Relaxed crystal structures

LiPt2 (P-3m1), relaxed in r2SCAN+rVV10:
{"group": "P-3m1", "cell": {"a": 2.678, "c": 6.858}, "sites": [["Li", "1a", 0, 0, 0], ["Pt", "2d", "1/3", "2/3", 0.3099]]}

Pt2Be (P-3m1), relaxed in r2SCAN+rVV10:
{"group": "P-3m1", "cell": {"a": 2.724, "c": 6.081}, "sites": [["Be", "1a", 0, 0, 0], ["Pt", "2d", "1/3", "2/3", 0.2898]]}

MgPt2 (P-3m1), relaxed in r2SCAN+rVV10:
{"group": "P-3m1", "cell": {"a": 2.814, "c": 6.656}, "sites": [["Mg", "1a", 0, 0, 0], ["Pt", "2d", "1/3", "2/3", 0.3162]]}

Ir2Be (P-3m1), relaxed in r2SCAN+rVV10:
{"group": "P-3m1", "cell": {"a": 2.672, "c": 6.027}, "sites": [["Be", "1a", 0, 0, 0], ["Ir", "2d", "1/3", "2/3", 0.3103]]}

Ir2Si (P-3m1), relaxed in r2SCAN+rVV10:
{"group": "P-3m1", "cell": {"a": 2.792, "c": 6.023}, "sites": [["Si", "1a", 0, 0, 0], ["Ir", "2d", "1/3", "2/3", 0.3008]]}

Os2Si (P-3m1), relaxed in r2SCAN+rVV10:
{"group": "P-3m1", "cell": {"a": 2.752, "c": 6.101}, "sites": [["Si", "1a", 0, 0, 0], ["Os", "2d", "1/3", "2/3", 0.3212]]}

NiPt2 (P-3m1), relaxed in r2SCAN+rVV10:
{"group": "P-3m1", "cell": {"a": 2.727, "c": 6.503}, "sites": [["Ni", "1a", 0, 0, 0], ["Pt", "2d", "1/3", "2/3", 0.3144]]}

NiPt2 (P-3m1), no spin, relaxed in r2SCAN+rVV10:
{"group": "P-3m1", "cell": {"a": 2.727, "c": 6.388}, "sites": [["Ni", "1a", 0, 0, 0], ["Pt", "2d", "1/3", "2/3", 0.3152]]}

Pt2Cu (C2/m), relaxed in r2SCAN+rVV10:
{"group": "C2/m", "cell": {"a": 4.699, "b": 8.134, "c": 4.665, "beta": 109.25}, "sites": [["Pt", "2a", 0, 0, 0], ["Cu", "4g", 0, 0.3321, 0], ["Pt", "2d", 0, 0.5, 0.5], ["Pt", "4h", 0, 0.1675, 0.5]]}

Pt2Cu (C2/m), relaxed in r2SCAN+rVV10:
{"group": "C2/m", "cell": {"a": 14.115, "b": 2.718, "c": 5.403, "beta": 125.75}, "sites": [["Pt", "2a", 0, 0, 0], ["Cu", "4i", 0.3316, 0, -0.0004], ["Pt", "2c", 0, 0, 0.5], ["Pt", "4i", 0.3297, 0, 0.4854]]}
